Relaxed point defects in NiPt3Si4 (P21/m)

Each is one defect in a periodic cell, named by the atoms that it adds and removes. Nearby atoms may have rearranged, and its site needn't be the most stable one. Unless it was free, the lattice is the bulk crystal's, which may come from another functional.

One interstitial He atom (HeNi8Pt24Si32), relaxed in r2SCAN with the lattice free:
65
Lattice="0 -14.2259 0 -5.4316 0 -11.8467 10.9031 7.113 11.8492" pbc="T T T"
Si -3.712 -13.337 -9.271
Si -3.716 -9.782 -9.276
Si -3.716 -6.223 -9.276
Si -3.712 -2.667 -9.271
Pt -2.691 -13.329 -7.061
Pt -2.688 -9.771 -7.077
Pt -2.688 -6.234 -7.077
Pt -2.691 -2.675 -7.061
Si -0.831 -9.799 -5.47
Si -0.831 -6.206 -5.47
Si -0.848 -2.647 -5.456
Si -0.848 0.869 -5.456
Ni -0.036 -8.002 -4.209
Ni 0.001 -11.596 -4.139
Ni 0.001 -4.408 -4.139
Ni 0.026 -0.889 -4.134
Si 1.645 -9.865 -3.619
Si 1.645 -6.139 -3.619
Si 1.705 -2.651 -3.542
Si 1.705 0.872 -3.542
He 1.522 -8.002 -2.488
Pt 0 -9.864 -1.855
Pt 0 -6.14 -1.855
Pt 0.023 -2.654 -1.88
Pt 0.023 0.875 -1.88
Pt 2.766 -9.817 -1.169
Pt 2.766 -6.188 -1.169
Pt 2.755 -2.652 -1.176
Pt 2.755 0.874 -1.176
Si 1.008 -11.58 -0.479
Si 1.008 -4.424 -0.479
Si 0.998 -0.889 -0.486
Si 0.927 -8.002 -0.406
Si 4.482 -6.227 0.504
Si 4.482 -2.674 0.514
Si 4.482 0.896 0.514
Si 4.482 4.449 0.504
Pt 2.723 -8.002 1.186
Pt 2.731 -4.437 1.196
Pt 2.726 -0.889 1.197
Pt 2.731 2.659 1.196
Pt 5.467 -8.002 1.884
Pt 5.47 -4.45 1.891
Pt 5.46 -0.889 1.916
Pt 5.47 2.671 1.891
Si 3.796 -8.002 3.554
Si 3.795 -4.448 3.563
Si 3.777 -0.889 3.574
Si 3.795 2.67 3.563
Ni 5.477 -6.221 4.132
Ni 5.471 -2.665 4.139
Ni 5.471 0.887 4.139
Ni 5.477 4.443 4.132
Si 6.326 -8.002 5.442
Si 6.317 -4.436 5.453
Si 6.326 -0.889 5.457
Si 6.317 2.658 5.453
Pt 8.18 -4.4 7.055
Pt 8.172 -0.889 7.074
Pt 8.18 2.621 7.055
Pt 8.163 6.224 7.069
Si 9.182 -4.454 9.277
Si 9.239 -0.889 9.287
Si 9.182 2.676 9.277
Si 9.237 6.224 9.282

One interstitial H atom (HNi8Pt24Si32), relaxed in r2SCAN with the lattice free:
65
Lattice="5.4638 0 11.8686 10.9421 7.0876 11.8829 16.3913 14.1752 35.6057" pbc="T T T"
Si 1.746 0.87 2.562
Pt 2.765 0.87 4.774
Ni 5.474 2.64 7.716
Si 7.145 4.408 8.29
Pt 8.23 4.411 10.674
Si 6.477 2.638 11.365
Pt 10.957 6.187 13.755
Si 7.2 4.413 14.429
Si 9.261 6.18 15.402
Pt 8.222 4.41 16.641
Si 11.814 6.172 17.309
Si 10.078 4.405 18.248
H 10.939 7.958 19.447
Ni 10.935 6.167 19.566
Si 12.745 7.958 20.268
Si 14.715 9.744 21.161
Pt 10.951 4.407 21.847
Pt 10.983 7.958 21.901
Pt 13.72 7.958 22.565
Si 11.93 6.17 23.247
Si 11.93 9.746 23.247
Si 15.446 7.958 24.24
Pt 13.675 6.18 24.901
Pt 13.675 9.736 24.901
Pt 16.42 9.729 25.624
Si 12.641 7.958 26.265
Si 14.725 9.736 27.271
Ni 16.429 7.958 27.87
Ni 16.423 11.507 27.865
Pt 13.624 7.958 28.463
Pt 13.686 11.506 28.51
Si 17.278 9.744 29.178
Si 15.465 7.958 29.983
Si 15.542 11.511 30.117
Pt 19.116 9.723 30.821
Pt 19.137 13.281 30.806
Ni 16.399 9.749 31.435
Ni 16.401 13.276 31.453
Si 18.072 11.508 32.028
Si 20.162 13.267 33.021
Pt 16.415 11.51 33.715
Pt 19.157 11.505 34.411
Pt 19.169 15.046 34.402
Si 17.404 13.278 35.102
Si 20.893 11.499 36.097
Si 20.89 15.046 36.109
Pt 19.137 13.277 36.777
Pt 21.876 13.267 37.492
Pt 21.876 16.824 37.492
Si 18.128 11.503 38.166
Si 20.205 13.274 39.161
Ni 21.874 15.046 39.737
Si 22.726 13.271 41.069
Si 22.726 16.82 41.069
Si 21.011 15.046 41.992
Pt 24.601 16.811 42.674
Si 23.555 15.046 43.905
Si 25.625 16.824 44.89
Pt 21.884 15.046 45.58
Si 26.357 18.592 47.965
Pt 24.601 16.815 48.646
Si 25.669 16.817 51.029
Ni 27.35 18.584 51.603
Pt 30.044 20.368 54.559
Si 31.106 20.348 56.766

One interstitial S atom (Ni8Pt24SSi32), relaxed in r2SCAN with the lattice free:
65
Lattice="0.0005 14.2615 0.0005 5.4717 -0.0001 11.9374 10.9971 -7.1309 11.9333" pbc="T T T"
Si 1.707 0.873 2.572
Si 1.654 4.455 2.596
Si 1.707 8.036 2.572
Si 1.674 11.585 2.567
Pt 2.73 0.87 4.77
Pt 2.726 4.455 4.807
Pt 2.73 8.039 4.77
Pt 2.706 11.585 4.765
Si 4.63 0.989 6.305
Si 4.657 4.455 6.333
Si 4.63 7.921 6.305
Si 4.491 11.586 6.348
Ni 5.242 -0.678 7.579
Ni 5.242 9.589 7.58
Ni 5.496 2.741 7.738
Ni 5.496 6.17 7.738
Si 7.032 0.832 8.264
Si 7.033 8.077 8.264
S 5.744 11.586 8.315
Si 7.13 4.455 8.379
Pt 5.444 0.831 10.044
Pt 5.445 8.08 10.044
Pt 5.442 4.456 10.083
Pt 5.324 11.587 10.598
Pt 8.225 -2.677 10.702
Pt 8.152 4.454 10.686
Pt 8.211 0.82 10.78
Pt 8.211 8.088 10.78
Si 6.45 2.636 11.421
Si 6.45 6.274 11.421
Si 6.442 -0.849 11.534
Si 6.442 9.76 11.534
Si 9.988 -2.676 12.435
Si 9.95 0.899 12.445
Si 9.95 8.01 12.446
Si 9.858 4.455 12.672
Pt 8.206 -0.932 13.133
Pt 8.159 2.681 13.134
Pt 8.159 6.228 13.134
Pt 8.206 9.841 13.133
Pt 10.954 -4.464 13.819
Pt 10.954 -0.889 13.82
Pt 10.952 2.622 13.906
Pt 10.952 6.288 13.906
Si 9.28 -0.907 15.498
Si 9.229 2.672 15.511
Si 9.229 6.237 15.511
Si 9.28 9.816 15.498
Ni 10.979 0.899 16.068
Ni 10.956 4.455 16.059
Ni 10.979 8.011 16.068
Ni 10.996 -2.676 16.166
Si 11.862 -4.52 17.439
Si 11.862 -0.832 17.439
Si 11.83 2.69 17.378
Si 11.83 6.219 17.378
Pt 13.841 -4.561 18.992
Pt 13.842 -0.792 18.992
Pt 13.601 2.685 19.068
Pt 13.602 6.224 19.069
Si 13.315 -2.676 20.255
Si 14.784 -4.53 21.28
Si 14.784 -0.823 21.28
Si 14.601 2.573 21.305
Si 14.601 6.336 21.306

One interstitial Li atom (LiNi8Pt24Si32), relaxed in r2SCAN with the lattice free:
65
Lattice="0.0141 14.2449 -0.0251 5.4567 -0.0154 11.9012 10.9425 -7.1325 11.9181" pbc="T T T"
Si 1.703 11.607 2.533
Si 1.704 0.904 2.572
Si 1.701 4.478 2.611
Si 1.736 8.047 2.561
Pt 2.723 0.905 4.794
Pt 2.876 4.458 4.763
Pt 2.736 8.006 4.796
Pt 2.686 11.594 4.76
Si 4.598 0.924 6.336
Si 4.631 4.446 6.446
Si 4.578 8.001 6.426
Si 4.305 11.548 6.496
Ni 5.466 2.635 7.755
Ni 5.472 6.216 7.751
Ni 5.416 9.722 7.781
Li 5.52 -0.854 7.877
Si 7.21 0.962 8.44
Si 7.112 4.468 8.354
Si 7.131 8.04 8.354
Si 7.246 -2.723 8.485
Pt 5.453 0.869 10.045
Pt 5.457 4.434 10.038
Pt 5.458 7.995 10.026
Pt 5.461 11.55 10.058
Pt 8.193 4.449 10.741
Pt 8.202 8.044 10.746
Pt 8.218 -2.659 10.759
Pt 8.208 0.908 10.757
Si 6.429 -0.899 11.423
Si 6.435 2.664 11.435
Si 6.448 6.232 11.414
Si 6.443 9.782 11.429
Si 9.954 -2.662 12.443
Si 9.949 0.904 12.422
Si 9.942 4.457 12.418
Si 9.951 8.029 12.401
Pt 8.178 -0.879 13.091
Pt 8.171 2.686 13.111
Pt 8.175 6.233 13.099
Pt 8.198 9.811 13.094
Pt 10.921 -4.449 13.817
Pt 10.925 -0.87 13.799
Pt 10.938 2.689 13.787
Pt 10.931 6.254 13.774
Si 9.251 2.656 15.445
Si 9.247 -0.901 15.473
Si 9.264 6.241 15.452
Si 9.273 9.804 15.484
Ni 10.89 -2.649 16.01
Ni 10.919 0.979 15.955
Ni 10.931 7.964 16.024
Ni 10.972 4.481 16.05
Si 11.791 -4.618 17.362
Si 11.784 -0.655 17.353
Si 11.768 2.687 17.372
Si 11.796 6.239 17.404
Ni 11.874 -2.635 18.327
Pt 13.7 -4.493 19.042
Pt 13.605 2.682 19.003
Pt 13.661 -0.837 19.085
Pt 13.681 6.231 19.053
Si 14.676 2.669 21.247
Si 14.699 -4.483 21.258
Si 14.694 -0.897 21.268
Si 14.636 6.222 21.306

One interstitial Zn atom (Ni8Pt24Si32Zn), relaxed in r2SCAN with the lattice free:
65
Lattice="0.0367 14.2806 -0.0278 5.478 -0.009 11.8871 10.9663 -7.1352 11.9089" pbc="T T T"
Si 1.706 0.892 2.546
Si 1.853 4.455 2.46
Si 1.751 8.013 2.524
Si 1.74 11.581 2.504
Pt 2.811 4.469 4.738
Pt 2.751 11.527 4.698
Pt 2.723 0.911 4.765
Pt 2.84 8.011 4.771
Ni 4.567 -0.98 5.434
Si 4.633 1.02 6.431
Si 4.658 4.429 6.388
Si 4.673 7.984 6.407
Si 4.609 11.396 6.531
Ni 5.485 6.198 7.729
Ni 5.521 -0.922 7.781
Ni 5.506 2.691 7.753
Ni 5.529 9.716 7.803
Si 7.185 -2.685 8.323
Si 7.176 0.864 8.304
Si 7.177 4.431 8.326
Si 7.218 8.023 8.332
Pt 5.506 0.872 9.987
Pt 5.513 4.42 9.999
Pt 5.517 8.001 9.976
Pt 5.535 11.569 9.963
Pt 8.247 -2.701 10.703
Pt 8.253 0.857 10.691
Pt 8.282 4.446 10.677
Pt 8.29 8.008 10.67
Si 6.471 -0.922 11.349
Si 6.513 6.225 11.344
Si 6.505 9.79 11.34
Si 6.498 2.646 11.37
Si 10.013 0.888 12.344
Si 10.033 8.027 12.341
Si 10.003 -2.683 12.364
Si 10.012 4.441 12.353
Pt 8.211 -0.928 13.033
Pt 8.239 2.623 13.033
Pt 8.262 6.247 13.03
Pt 8.25 9.793 13.007
Pt 10.984 -0.879 13.709
Pt 10.994 2.675 13.738
Pt 11.008 6.24 13.718
Pt 10.967 -4.46 13.762
Si 9.167 -0.86 15.293
Si 9.222 9.734 15.311
Si 9.333 2.636 15.428
Si 9.365 6.227 15.414
Zn 11.025 -2.827 15.994
Ni 11.045 0.97 15.992
Ni 10.998 4.455 16.009
Ni 11 7.976 16.005
Si 12.17 -0.831 17.289
Si 11.875 2.677 17.349
Si 11.839 6.213 17.334
Si 11.834 -4.614 17.497
Pt 13.728 -4.492 18.997
Pt 13.783 -0.92 19.013
Pt 13.721 2.667 18.974
Pt 13.618 6.211 19
Si 14.743 -4.483 21.22
Si 14.77 -0.93 21.237
Si 14.736 2.63 21.209
Si 14.777 6.218 21.164

One interstitial N atom (NNi8Pt24Si32), relaxed in r2SCAN with the lattice free:
65
Lattice="0.009 14.2023 -0.0809 5.4594 -0.0631 11.8988 10.9507 -7.1608 11.9436" pbc="T T T"
Si 1.826 7.993 2.447
Si 1.71 0.846 2.546
Si 1.679 4.434 2.533
Si 1.787 11.598 2.495
Pt 2.759 4.451 4.733
Pt 2.854 8.064 4.689
Pt 2.813 11.603 4.72
Pt 2.54 0.874 4.776
Si 4.608 4.366 6.356
Si 4.587 7.902 6.371
Si 4.581 11.372 6.415
Si 4.444 0.733 6.494
Ni 5.433 2.504 7.645
Ni 5.439 6.12 7.687
Ni 5.448 9.612 7.728
Ni 5.448 -1.118 7.877
Si 7.123 0.84 8.302
Si 7.111 4.394 8.302
Si 7.13 7.972 8.299
Si 7.181 -2.72 8.406
Pt 5.444 11.418 9.946
Pt 5.454 0.775 9.987
Pt 5.453 4.34 9.976
Pt 5.456 7.896 9.976
Pt 8.216 7.93 10.648
Pt 8.221 -2.744 10.711
Pt 8.203 0.839 10.677
Pt 8.182 4.36 10.674
Si 6.44 9.693 11.339
Si 6.435 -0.983 11.373
Si 6.43 2.571 11.368
Si 6.413 6.133 11.372
Si 9.935 4.383 12.323
Si 9.947 7.907 12.323
Si 9.932 -2.675 12.441
Si 9.918 0.834 12.409
Pt 8.138 -0.936 13.004
Pt 8.164 6.115 13.01
Pt 8.215 9.71 12.986
Pt 8.181 2.578 13.061
Pt 10.957 2.704 13.678
Pt 10.919 6.143 13.715
Pt 10.947 -4.52 13.756
Pt 10.883 -0.893 13.808
Si 9.265 9.75 15.344
Si 9.232 2.525 15.427
Si 9.253 6.151 15.399
Ni 11.173 1.256 15.802
Si 9.641 -0.779 15.851
Ni 10.966 4.354 15.981
Ni 10.912 7.861 15.979
Ni 10.978 -2.949 16.072
N 10.791 -0.111 17.076
Si 11.908 2.692 17.33
Si 11.793 6.094 17.321
Si 11.753 -4.613 17.464
Si 11.842 -1.382 17.601
Pt 13.662 -4.502 19.015
Pt 13.685 -0.97 19.021
Pt 13.639 2.583 18.988
Pt 13.626 6.152 18.983
Si 14.703 -4.58 21.229
Si 14.692 -1.022 21.239
Si 14.66 2.521 21.202
Si 14.652 6.061 21.196

One interstitial P atom (Ni8PPt24Si32), relaxed in r2SCAN with the lattice free:
65
Lattice="5.4617 0 11.9297 10.9422 7.1695 11.9421 16.3852 14.339 35.7891" pbc="T T T"
Si 1.676 0.859 2.5
Pt 2.698 0.87 4.722
Ni 5.46 2.73 7.727
Si 7.121 4.476 8.33
Pt 5.438 1.109 10.163
Pt 8.186 4.493 10.693
Si 6.446 2.798 11.458
Pt 10.894 6.258 13.761
Si 7.173 4.459 14.452
Si 9.275 6.258 15.486
Pt 8.185 4.461 16.693
Si 11.716 6.258 17.363
Si 10.024 4.485 18.315
Si 10.024 8.03 18.315
Ni 10.862 6.258 19.637
Si 12.582 8.039 20.26
Si 14.672 9.857 21.254
Pt 10.916 4.531 21.928
Pt 10.916 7.984 21.928
Pt 13.648 8.022 22.623
Si 11.913 6.258 23.328
Si 11.907 9.717 23.388
Si 15.388 8.081 24.352
Pt 13.629 6.258 25.024
Pt 13.65 9.846 25.014
Pt 16.392 9.85 25.744
Si 12.635 8.057 26.381
Si 14.674 9.838 27.364
Ni 16.392 11.573 27.908
Ni 16.383 8.036 27.977
Pt 13.647 8.055 28.622
Pt 13.622 11.646 28.581
Si 17.275 9.792 29.286
Si 15.509 11.342 30.078
Pt 19.112 9.785 30.928
Pt 19.1 13.427 30.97
Ni 16.384 9.785 31.586
Si 18.058 11.481 32.224
Ni 17.037 13.427 32.654
Si 20.113 13.427 33.169
Pt 16.362 11.406 34.023
Pt 19.131 11.64 34.554
Pt 19.131 15.214 34.554
Si 17.32 13.427 35.205
Si 20.847 11.639 36.262
Si 20.847 15.216 36.262
Pt 19.069 13.427 36.889
Pt 21.829 13.427 37.627
Pt 21.854 17.004 37.674
Si 18.061 11.656 38.29
Si 20.155 13.427 39.298
Ni 21.854 15.282 39.837
Si 22.83 13.427 40.958
Si 22.737 17.063 41.215
Si 20.971 15.512 42.008
P 21.356 13.427 42.828
Pt 24.574 17.069 42.857
Si 23.52 15.373 44.154
Si 25.596 16.998 45.114
Si 26.311 18.774 48.212
Pt 24.573 17.008 48.874
Si 25.598 17.016 51.224
Ni 27.306 18.818 51.836
Pt 29.893 20.597 54.804
Si 31.149 20.597 57.045

One interstitial B atom (BNi8Pt24Si32), relaxed in r2SCAN with the lattice free:
65
Lattice="0.021 14.2259 -0.1138 5.4445 -0.086 11.9157 10.9046 -7.191 11.9817" pbc="T T T"
Si 1.741 8.04 2.508
Si 1.802 0.943 2.556
Si 1.713 4.423 2.56
Si 1.549 11.694 2.592
Pt 2.761 7.971 4.746
Pt 2.835 11.495 4.722
Pt 2.807 0.845 4.789
Pt 2.686 4.346 4.792
Si 4.643 11.495 6.349
Si 4.606 0.801 6.446
Si 4.578 4.31 6.448
Si 4.622 7.961 6.355
Ni 5.453 6.161 7.651
Ni 5.48 9.729 7.688
Ni 5.458 -0.961 7.768
Ni 5.468 2.588 7.782
Si 7.182 0.829 8.34
Si 7.158 4.387 8.318
Si 7.118 7.946 8.259
Si 7.138 -2.714 8.368
Pt 5.45 0.863 9.925
Pt 5.486 11.512 9.924
Pt 5.475 4.407 9.98
Pt 5.468 7.942 9.959
Pt 8.167 7.926 10.636
Pt 8.201 -2.728 10.743
Pt 8.223 0.823 10.721
Pt 8.221 4.383 10.704
Si 6.479 -0.885 11.341
Si 6.445 9.738 11.346
Si 6.466 2.612 11.369
Si 6.456 6.163 11.376
Si 9.905 8.082 12.204
Si 9.929 -2.74 12.442
Si 9.931 0.825 12.423
Si 9.981 4.441 12.384
Pt 8.184 9.74 13.019
Pt 8.213 -1.007 13.129
Pt 8.197 2.622 13.069
Pt 8.193 6.099 13.097
Pt 10.963 6.451 13.466
Pt 10.906 -4.513 13.826
Pt 10.934 -0.95 13.794
Pt 10.945 2.641 13.776
Si 9.062 6.062 15.402
Si 9.281 9.645 15.409
Si 9.239 -1.042 15.48
Si 9.28 2.531 15.483
B 10.986 5.867 15.53
Ni 10.919 -2.767 16.104
Ni 10.951 0.684 16.091
Ni 10.988 7.914 16.06
Ni 10.928 3.994 16.267
Si 11.786 -1.036 17.448
Si 11.826 6.025 17.352
Si 11.771 -4.574 17.455
Si 11.799 2.389 17.5
Pt 13.654 -1.042 19.036
Pt 13.675 2.515 19.034
Pt 13.626 6.079 18.989
Pt 13.618 -4.589 19.078
Si 14.686 2.532 21.248
Si 14.663 6.072 21.199
Si 14.634 -4.591 21.283
Si 14.671 -1.04 21.254

One interstitial F atom (FNi8Pt24Si32), relaxed in r2SCAN with the lattice free:
65
Lattice="16.4554 -0.0117 -11.7963 -21.9369 7.1681 11.787 -49.3564 14.3556 35.4163" pbc="T T T"
Si 12.595 0.863 -9.232
Ni 5.452 2.592 -4.069
Si 1.665 4.483 -3.532
Pt -0.03 4.46 -1.885
Si -1.061 0.849 0.471
Si -1.033 4.445 0.478
Pt -2.799 2.65 1.162
Pt -5.561 6.272 1.868
Si -3.8 4.47 2.533
Si -7.238 6.212 3.547
Ni -10.954 8.475 4.161
Pt -8.128 4.347 4.749
F -10.485 5.912 4.685
Si -10.031 6.997 5.787
Si -11.912 4.362 6.412
Si -11.972 8.156 6.439
Pt -13.737 6.28 7.039
Ni -11.022 6.237 7.716
Si -14.803 8.048 8.268
Si -18.192 9.833 9.261
Pt -16.48 8.027 9.945
Pt -19.22 8.057 10.647
Si -20.986 9.823 11.27
Si -17.461 8.075 12.308
Pt -19.274 6.254 12.939
Pt -19.236 9.835 12.969
Pt -21.976 9.783 13.575
Si -20.256 8.049 14.339
Si -23.713 9.812 15.248
Ni -27.386 11.747 15.922
Pt -24.603 8.059 16.571
Pt -24.694 11.647 16.554
Si -26.572 10.054 17.316
Si -28.321 11.702 18.207
Pt -30.215 9.857 18.852
Pt -30.141 13.459 18.891
Ni -27.471 9.921 19.534
Si -31.288 11.662 20.026
Si -34.672 13.432 21.051
Pt -32.934 11.627 21.728
Pt -35.677 11.641 22.42
Pt -35.682 15.226 22.42
Si -37.435 13.412 23.103
Si -33.953 11.683 24.101
Pt -35.722 13.415 24.805
Pt -38.463 13.425 25.424
Si -36.747 11.589 26.197
Si -40.219 13.423 27.024
Ni -38.586 11.274 27.607
Ni -43.868 15.27 27.717
Pt -41.133 15.193 28.344
Si -43.001 13.491 29.041
Si -43.003 17.076 29.058
Si -44.708 15.24 29.97
Pt -46.651 17.056 30.663
Ni -43.896 13.469 31.306
Si -47.646 15.271 31.954
Si -51.125 17.034 32.86
Pt -49.402 15.219 33.516
Pt -52.131 18.807 34.236
Si -53.898 17.022 34.889
Si -53.913 20.594 34.893
Pt -54.88 17.094 37.237
Si -56.595 17.002 38.877
Si -67.552 20.609 44.692

One interstitial O atom (Ni8OPt24Si32), relaxed in r2SCAN with the lattice free:
65
Lattice="-0.0134 14.2709 -0.0838 5.4691 -0.0759 11.8755 10.9623 -7.216 11.9302" pbc="T T T"
Si 1.704 0.897 2.54
Si 1.658 4.479 2.534
Si 1.714 8.039 2.546
Si 1.704 11.612 2.484
Pt 2.761 4.508 4.74
Pt 2.868 8.115 4.721
Pt 2.751 11.613 4.709
Pt 2.704 0.91 4.768
Si 4.619 4.381 6.364
Si 4.602 7.929 6.39
Si 4.526 11.428 6.411
Si 4.497 0.748 6.465
Ni 5.432 2.497 7.637
Ni 5.469 6.138 7.693
Ni 5.43 9.662 7.719
Ni 5.469 -1.179 7.922
Si 7.131 0.82 8.292
Si 7.116 4.417 8.279
Si 7.139 8.005 8.275
Si 7.189 -2.743 8.431
Pt 5.466 0.761 9.977
Pt 5.457 4.348 9.958
Pt 5.461 7.912 9.95
Pt 5.439 11.44 9.968
Pt 8.211 7.969 10.639
Pt 8.226 -2.75 10.739
Pt 8.207 0.816 10.693
Pt 8.182 4.381 10.668
Si 6.437 2.569 11.338
Si 6.431 6.153 11.347
Si 6.437 9.709 11.329
Si 6.435 -0.997 11.374
Si 9.928 4.409 12.332
Si 9.932 7.936 12.318
Si 9.969 -2.749 12.409
Si 9.947 0.834 12.375
Pt 8.18 -0.96 13.04
Pt 8.173 2.61 13.035
Pt 8.169 6.169 13.01
Pt 8.179 9.727 13.005
Pt 10.925 2.683 13.682
Pt 10.916 6.179 13.714
Pt 10.942 -4.561 13.755
Pt 10.928 -0.94 13.78
Si 9.251 9.761 15.335
Si 9.189 -0.946 15.372
Si 9.206 2.632 15.37
Si 9.235 6.21 15.383
Ni 10.855 1.088 15.758
Ni 10.946 4.408 15.967
Ni 10.997 7.852 15.986
Ni 10.971 -2.978 16.062
Si 11.846 2.622 17.245
O 11.047 -0.108 17.28
Si 11.821 6.117 17.326
Si 11.792 -4.669 17.426
Si 11.839 -1.509 17.637
Pt 13.676 6.165 18.935
Pt 13.663 -4.516 18.996
Pt 13.722 -1.022 19.02
Pt 13.624 2.573 18.955
Si 14.722 -4.618 21.207
Si 14.718 -1.054 21.226
Si 14.657 2.501 21.176
Si 14.655 6.065 21.177
